Relaxed structures from a DFT study of one Ga atom on free-standing monolayer 1T-TiS2 with two S vacancies, one in each face and as close as they can be

They can include metastable forms and reference structures, such as a clean host or a free molecule. Learned potentials proposed many of the starting structures, and made any amorphous part.

A slab (GaS30Ti16, net moment 3 μB), relaxed in r2SCAN+rVV10:
47
Lattice="13.645 0 0 -6.8225 11.8169 0 0 0 17" pbc="T T F"
S 4.386 2.541 6.212
S 10.98 2.58 6.188
S 7.684 2.495 6.27
S -0.842 5.426 6.303
S 2.584 5.406 6.283
S 5.982 5.426 6.302
S 9.333 5.405 6.254
S 7.711 8.253 6.256
S -2.549 8.365 6.302
S 0.844 8.361 6.298
S -0.858 11.345 6.279
S 2.608 11.273 6.339
S 0.816 2.327 6.43
S 4.239 8.39 6.351
S -4.442 11.351 6.474
Ti 2.864 1.641 7.56
Ti -1.096 1.93 7.622
Ti 6.08 1.493 7.726
Ti 9.284 1.461 7.652
Ti 0.921 4.506 7.699
Ti 7.624 4.471 7.743
Ti -2.637 4.573 7.688
Ti -4.182 7.249 7.721
Ti 2.477 7.3 7.728
Ti -0.861 7.389 7.674
Ti -5.715 9.905 7.735
Ti -2.493 10.347 7.72
Ti 0.735 10.313 7.705
Ti 4.328 4.523 7.764
Ti 5.932 7.352 7.75
Ti 3.967 10.125 7.87
S 11.293 0.493 8.95
S 6.021 9.524 8.986
S 4.242 0.53 9.096
S 7.701 0.48 9.149
S 2.566 3.398 9.092
S 9.365 3.439 9.13
S -0.908 3.531 9.199
S 5.979 3.456 9.153
S -2.53 6.41 9.182
S 0.82 6.386 9.159
S 4.243 6.415 9.186
S 7.668 6.381 9.15
S -4.179 9.251 9.207
S -0.871 9.334 9.153
S 2.435 9.284 9.243
Ga 11.009 2.331 10.812

A slab (GaS30Ti16, net moment 3 μB), relaxed in r2SCAN+rVV10:
47
Lattice="13.645 0 0 -6.8225 11.8169 0 0 0 17" pbc="T T F"
S 4.381 2.471 6.147
S 7.69 2.426 6.23
S 10.991 2.517 6.169
S 2.599 5.344 6.171
S 9.335 5.342 6.201
S -0.88 5.377 6.205
S 6.007 5.367 6.226
S 7.722 8.187 6.179
S -2.565 8.317 6.223
S 0.833 8.31 6.219
S -0.864 11.294 6.21
S 4.261 8.357 6.266
S 2.584 11.233 6.27
S 0.788 2.232 6.381
S -4.429 11.297 6.387
Ti 2.851 1.566 7.486
Ti 0.867 4.461 7.516
Ti 12.536 1.861 7.634
Ti 2.51 7.254 7.594
Ti -0.911 7.364 7.574
Ti 7.921 9.849 7.647
Ti 0.734 10.268 7.624
Ti 6.086 1.442 7.67
Ti 9.321 1.407 7.652
Ti 7.683 4.37 7.715
Ti 4.36 4.465 7.659
Ti 10.991 4.501 7.667
Ti 9.441 7.181 7.671
Ti 5.938 7.27 7.665
Ti -2.514 10.309 7.654
Ti 3.971 10.114 7.796
S 11.267 0.409 8.891
S 6.032 9.46 8.903
S 4.226 0.474 9.037
S 2.541 3.36 9.015
S 7.679 0.409 9.092
S 5.968 3.393 9.09
S 9.37 3.383 9.087
S -0.881 3.514 9.142
S 0.838 6.33 9.051
S 7.667 6.33 9.091
S -2.525 6.372 9.119
S 4.24 6.363 9.088
S -4.19 9.205 9.13
S 2.442 9.228 9.146
S -0.872 9.273 9.068
Ga 1.004 4.452 10.853

A slab (GaS30Ti16, net moment 1 μB), relaxed in r2SCAN+rVV10:
47
Lattice="13.645 0 0 -6.8225 11.8169 0 0 0 17" pbc="T T F"
S 7.713 2.533 6.243
S 4.417 2.551 6.184
S 11.062 2.594 6.204
S 2.619 5.402 6.236
S 6.046 5.418 6.242
S 9.401 5.431 6.226
S 7.776 8.285 6.198
S 4.307 8.371 6.203
S -0.835 11.388 6.236
S 2.578 11.366 6.204
S -0.791 5.461 6.285
S -2.49 8.406 6.284
S 0.896 8.397 6.276
S 0.84 2.328 6.445
S -4.378 11.382 6.438
Ti 9.328 1.526 7.648
Ti 2.901 1.674 7.554
Ti 2.553 7.294 7.649
Ti 5.99 7.325 7.643
Ti 3.978 10.178 7.595
Ti 0.767 10.386 7.647
Ti 6.124 1.529 7.71
Ti -1.049 1.947 7.681
Ti 0.949 4.521 7.708
Ti 4.384 4.541 7.708
Ti 7.728 4.464 7.731
Ti -2.584 4.61 7.685
Ti -4.133 7.29 7.688
Ti -0.799 7.423 7.652
Ti -5.654 9.941 7.677
Ti -2.436 10.385 7.709
S 11.27 0.435 8.874
S 6.013 9.549 8.868
S 7.743 0.498 9.122
S 4.287 0.562 9.083
S 2.628 3.435 9.08
S 6.029 3.485 9.123
S 9.413 3.467 9.093
S 0.891 6.434 9.12
S 7.704 6.425 9.094
S 4.304 6.459 9.117
S -0.805 9.374 9.12
S 2.564 9.359 9.149
S -0.853 3.579 9.178
S -2.477 6.449 9.157
S -4.145 9.293 9.18
Ga 4.408 10.417 10.816
